Relaxed surfaces of Sc4Ru2GeBa (Cmcm)

Miller indices refer to the conventional cell with roughly a = 4.6 Å, b = 33.8 Å, c = 4.6 Å. A slab's termination, or an adsorbate's site, needn't be the most stable one. Unless it was free, the lattice is the bulk crystal's, which may come from another functional.

A (010) slab (2 Ba, 2 Ge, 4 Ru and 8 Sc atoms), relaxed in r2SCAN+rVV10:
16
Lattice="4.6208 0 0 0 4.6189 0 0 0 30.1395" pbc="T T F"
Ba 3.466 0 7.874
Ge 1.155 2.309 9.129
Sc 1.155 0 10.789
Sc 3.466 2.309 10.795
Ru 3.466 0 12.336
Ru 1.155 2.309 12.358
Sc 1.155 0 13.789
Sc 3.466 2.309 13.806
Sc 1.155 2.309 16.333
Sc 3.466 0 16.35
Ru 1.155 0 17.804
Ru 3.466 2.309 17.781
Sc 1.155 2.309 19.344
Sc 3.466 0 19.351
Ge 3.466 2.309 21.011
Ba 1.155 0 22.265

A (010) slab with Ba2Ru4Sc8 beyond the crystal's formula (8 Ba, 6 Ge, 16 Ru and 32 Sc atoms), relaxed in r2SCAN+rVV10:
62
Lattice="4.6189 0 0 0 9.2417 0 0 0 46.7143" pbc="T T F"
Ba 0 3.684 7.636
Ba 0 7.868 7.636
Ge 2.309 5.776 8.99
Sc 2.309 3.437 10.738
Sc 0 5.776 10.704
Sc 2.309 8.115 10.738
Sc 0 1.155 10.775
Ru 2.309 1.155 12.301
Ru 0 3.456 12.256
Ru 2.309 5.776 12.255
Ru 0 8.096 12.256
Sc 2.309 3.47 13.749
Sc 0 5.776 13.715
Sc 2.309 8.082 13.749
Sc 0 1.155 13.762
Sc 2.309 1.154 16.333
Sc 0 3.46 16.322
Sc 2.309 5.775 16.326
Sc 0 8.091 16.322
Ru 0 1.154 17.804
Ru 2.309 3.469 17.78
Ru 0 5.775 17.8
Ru 2.309 8.082 17.781
Sc 2.309 1.154 19.335
Sc 0 3.464 19.333
Sc 2.309 5.775 19.33
Sc 0 8.087 19.334
Ge 2.309 3.466 21.012
Ge 2.309 8.084 21.014
Ba 0 1.155 22.23
Ba 0 5.775 22.225
Ba 2.309 3.466 24.485
Ba 2.309 8.087 24.489
Ge 0 1.155 25.703
Ge 0 5.778 25.7
Sc 2.309 1.157 27.381
Sc 0 3.466 27.379
Sc 2.309 5.775 27.381
Sc 0 8.087 27.385
Ru 0 1.152 28.934
Ru 2.309 3.466 28.91
Ru 0 5.78 28.933
Ru 2.309 8.087 28.915
Sc 2.309 1.161 30.393
Sc 0 3.466 30.381
Sc 2.309 5.772 30.392
Sc 0 8.087 30.388
Sc 0 1.151 32.965
Sc 2.309 3.466 32.953
Sc 0 5.781 32.965
Sc 2.309 8.087 33
Ru 0 3.466 34.413
Ru 2.309 1.165 34.458
Ru 2.309 5.767 34.458
Ru 0 8.087 34.459
Sc 2.309 3.466 35.939
Sc 0 1.184 35.977
Sc 0 5.747 35.976
Sc 2.309 8.087 36.011
Ge 0 8.087 37.724
Ba 2.309 0.937 39.078
Ba 2.309 5.994 39.078

A (010) slab with Ba2 beyond the crystal's formula (6 Ba, 4 Ge, 8 Ru and 16 Sc atoms), relaxed in r2SCAN+rVV10:
34
Lattice="4.6208 0 0 0 9.2379 0 0 0 34.61" pbc="T T F"
Ba 1.155 0 7.986
Ba 3.466 2.488 10.127
Ba 3.466 6.75 10.127
Ge 1.155 0 11.283
Ge 1.155 4.619 11.461
Sc 3.466 0 12.991
Sc 1.155 2.295 13.025
Sc 1.155 6.943 13.025
Sc 3.466 4.619 13.074
Ru 1.155 0 14.573
Ru 3.466 2.298 14.574
Ru 1.155 4.619 14.609
Ru 3.466 6.94 14.574
Sc 3.466 0 16.024
Sc 1.155 2.302 16.028
Sc 1.155 6.936 16.028
Sc 3.466 4.619 16.062
Sc 1.155 4.619 18.548
Sc 1.155 0 18.586
Sc 3.466 2.302 18.582
Sc 3.466 6.936 18.582
Ru 3.466 0 20.037
Ru 1.155 2.298 20.036
Ru 3.466 4.619 20.001
Ru 1.155 6.94 20.036
Sc 1.155 4.619 21.536
Sc 1.155 0 21.619
Sc 3.466 2.295 21.585
Sc 3.466 6.943 21.585
Ge 3.466 4.619 23.149
Ge 3.466 0 23.327
Ba 1.155 2.488 24.483
Ba 1.155 6.75 24.483
Ba 3.466 0 26.624
